Relaxed crystal structures

ZnCrTi(PO4)3 (R3c), relaxed in r2SCAN+U:
{"group": "R3c", "cell": {"a": 8.516, "c": 20.511}, "sites": [["Zn", "6a", 0, 0, 0.0003], ["Cr", "6a", 0, 0, 0.1399], ["Ti", "6a", 0, 0, 0.3549], ["P", "18b", 0.0003, 0.2936, 0.2476], ["O", "18b", 0.0051, 0.1925, 0.3093], ["O", "18b", 0.0209, 0.1835, 0.9232], ["O", "18b", 0.1412, 0.4685, 0.8537], ["O", "18b", 0.1668, 0.4852, 0.2417]]}

Sr3ScCrO6 (R-3c), relaxed in r2SCAN+U:
{"group": "R-3c", "cell": {"a": 9.696, "c": 10.926}, "sites": [["Sr", "18e", 0.3659, 0, 0.25], ["Sc", "6a", 0, 0, 0.25], ["Cr", "6b", 0, 0, 0], ["O", "36f", 0.0194, 0.1698, 0.3846]]}

Zn2Al3CrO8 (R-3m), relaxed in r2SCAN+U:
{"group": "R-3m", "cell": {"a": 5.728, "c": 14.258}, "sites": [["Zn", "6c", 0, 0, 0.3739], ["Al", "9d", 0.5, 0, 0.5], ["Cr", "3a", 0, 0, 0], ["O", "6c", 0, 0, 0.2362], ["O", "18h", 0.1505, 0.8495, 0.0917]]}

GaCr(BO3)2 (R-3), relaxed in r2SCAN+U:
{"group": "R-3", "cell": {"a": 4.579, "c": 14.253}, "sites": [["Ga", "3a", 0, 0, 0], ["Cr", "3b", 0, 0, 0.5], ["B", "6c", 0, 0, 0.2505], ["O", "18f", 0.0011, 0.3011, 0.7495]]}
